Relaxed structures: CsRbLi2HfSe4

In CsRbLi2HfSe4, every Hf atom was replaced by Ti, Zr or Sn. Each began in the structure of CsRbLi2HfSe4, and the atoms and the lattice relaxed within its symmetry.

CsRbLi2HfSe4 (P2), relaxed in HSE06:
{"group": "P2", "cell": {"a": 6.357, "b": 6.327, "c": 7.673, "beta": 112.65}, "sites": [["Cs", "1b", 0, 0.268, 0.5], ["Hf", "1c", 0.5, 0.9981, 0], ["Li", "1a", 0, 0.9973, 0], ["Li", "1c", 0.5, 0.4981, 0], ["Rb", "1d", 0.5, 0.7472, 0.5], ["Se", "2e", 0.1776, 0.7663, 0.8037], ["Se", "2e", 0.3604, 0.2293, 0.1966]]}

CsRbLi2HfSe4 (P2), relaxed in r2SCAN+D3(BJ):
{"group": "P2", "cell": {"a": 6.258, "b": 6.238, "c": 7.548, "beta": 113.07}, "sites": [["Cs", "1b", 0, 0.2703, 0.5], ["Hf", "1c", 0.5, 0.9989, 0], ["Li", "1a", 0, 0.9987, 0], ["Li", "1c", 0.5, 0.4989, 0], ["Rb", "1d", 0.5, 0.738, 0.5], ["Se", "2e", 0.1708, 0.7646, 0.8006], ["Se", "2e", 0.3602, 0.233, 0.2]]}

CsRbLi2TiSe4 (P2), relaxed in PBEsol:
{"group": "P2", "cell": {"a": 6.172, "b": 6.138, "c": 7.385, "beta": 113.1}, "sites": [["Cs", "1b", 0, 0.2697, 0.5], ["Li", "1a", 0, 0.9983, 0], ["Li", "1c", 0.5, 0.4982, 0], ["Rb", "1d", 0.5, 0.743, 0.5], ["Se", "2e", 0.1812, 0.7729, 0.8026], ["Se", "2e", 0.3681, 0.2234, 0.1983], ["Ti", "1c", 0.5, 0.9982, 0]]}

CsRbLi2TiSe4 (P2), relaxed in r2SCAN:
{"group": "P2", "cell": {"a": 6.246, "b": 6.21, "c": 7.522, "beta": 112.82}, "sites": [["Cs", "1b", 0, 0.2709, 0.5], ["Li", "1a", 0, 0.9976, 0], ["Li", "1c", 0.5, 0.4982, 0], ["Rb", "1d", 0.5, 0.7433, 0.5], ["Se", "2e", 0.1852, 0.7742, 0.8063], ["Se", "2e", 0.3671, 0.2218, 0.1943], ["Ti", "1c", 0.5, 0.9981, 0]]}

CsRbLi2TiSe4 (P2), relaxed in r2SCAN+D3(BJ):
{"group": "P2", "cell": {"a": 6.169, "b": 6.139, "c": 7.434, "beta": 112.97}, "sites": [["Cs", "1b", 0, 0.272, 0.5], ["Li", "1a", 0, 0.9984, 0], ["Li", "1c", 0.5, 0.4986, 0], ["Rb", "1d", 0.5, 0.7388, 0.5], ["Se", "2e", 0.1809, 0.7724, 0.8045], ["Se", "2e", 0.3661, 0.2244, 0.1964], ["Ti", "1c", 0.5, 0.9985, 0]]}

CsRbLi2ZrSe4 (P2), relaxed in PBEsol:
{"group": "P2", "cell": {"a": 6.27, "b": 6.247, "c": 7.507, "beta": 113.22}, "sites": [["Cs", "1b", 0, 0.2684, 0.5], ["Li", "1a", 0, 0.9987, 0], ["Li", "1c", 0.5, 0.4987, 0], ["Rb", "1d", 0.5, 0.741, 0.5], ["Se", "2e", 0.1689, 0.7633, 0.7981], ["Se", "2e", 0.3605, 0.234, 0.2026], ["Zr", "1c", 0.5, 0.9988, 0]]}

CsRbLi2ZrSe4 (P2), relaxed in r2SCAN:
{"group": "P2", "cell": {"a": 6.347, "b": 6.322, "c": 7.653, "beta": 112.91}, "sites": [["Cs", "1b", 0, 0.2696, 0.5], ["Li", "1a", 0, 0.9981, 0], ["Li", "1c", 0.5, 0.4987, 0], ["Rb", "1d", 0.5, 0.7408, 0.5], ["Se", "2e", 0.173, 0.7648, 0.8017], ["Se", "2e", 0.3599, 0.2323, 0.1988], ["Zr", "1c", 0.5, 0.9987, 0]]}

CsRbLi2ZrSe4 (P2), relaxed in r2SCAN+D3(BJ):
{"group": "P2", "cell": {"a": 6.27, "b": 6.254, "c": 7.565, "beta": 113.15}, "sites": [["Cs", "1b", 0, 0.2697, 0.5], ["Li", "1a", 0, 0.9989, 0], ["Li", "1c", 0.5, 0.4991, 0], ["Rb", "1d", 0.5, 0.7372, 0.5], ["Se", "2e", 0.1682, 0.7629, 0.7999], ["Se", "2e", 0.359, 0.2351, 0.2007], ["Zr", "1c", 0.5, 0.9991, 0]]}

CsRbLi2SnSe4 (P2), relaxed in PBEsol:
{"group": "P2", "cell": {"a": 6.272, "b": 6.237, "c": 7.495, "beta": 113.25}, "sites": [["Cs", "1b", 0, 0.2568, 0.5], ["Li", "1a", 0, 0.9963, 0], ["Li", "1c", 0.5, 0.4979, 0], ["Rb", "1d", 0.5, 0.7605, 0.5], ["Se", "2e", 0.1676, 0.7605, 0.7943], ["Se", "2e", 0.3588, 0.2346, 0.2042], ["Sn", "1c", 0.5, 0.9982, 0]]}

CsRbLi2SnSe4 (P2), relaxed in r2SCAN:
{"group": "P2", "cell": {"a": 6.341, "b": 6.305, "c": 7.62, "beta": 112.98}, "sites": [["Cs", "1b", 0, 0.2597, 0.5], ["Li", "1a", 0, 0.996, 0], ["Li", "1c", 0.5, 0.4978, 0], ["Rb", "1d", 0.5, 0.7589, 0.5], ["Se", "2e", 0.1725, 0.7627, 0.7988], ["Se", "2e", 0.3586, 0.2321, 0.1999], ["Sn", "1c", 0.5, 0.9981, 0]]}

CsRbLi2SnSe4 (P2), relaxed in r2SCAN+D3(BJ):
{"group": "P2", "cell": {"a": 6.255, "b": 6.219, "c": 7.542, "beta": 113.13}, "sites": [["Cs", "1b", 0, 0.2603, 0.5], ["Li", "1a", 0, 0.997, 0], ["Li", "1c", 0.5, 0.4984, 0], ["Rb", "1d", 0.5, 0.7535, 0.5], ["Se", "2e", 0.1677, 0.7606, 0.7971], ["Se", "2e", 0.3577, 0.2355, 0.2022], ["Sn", "1c", 0.5, 0.9989, 0]]}
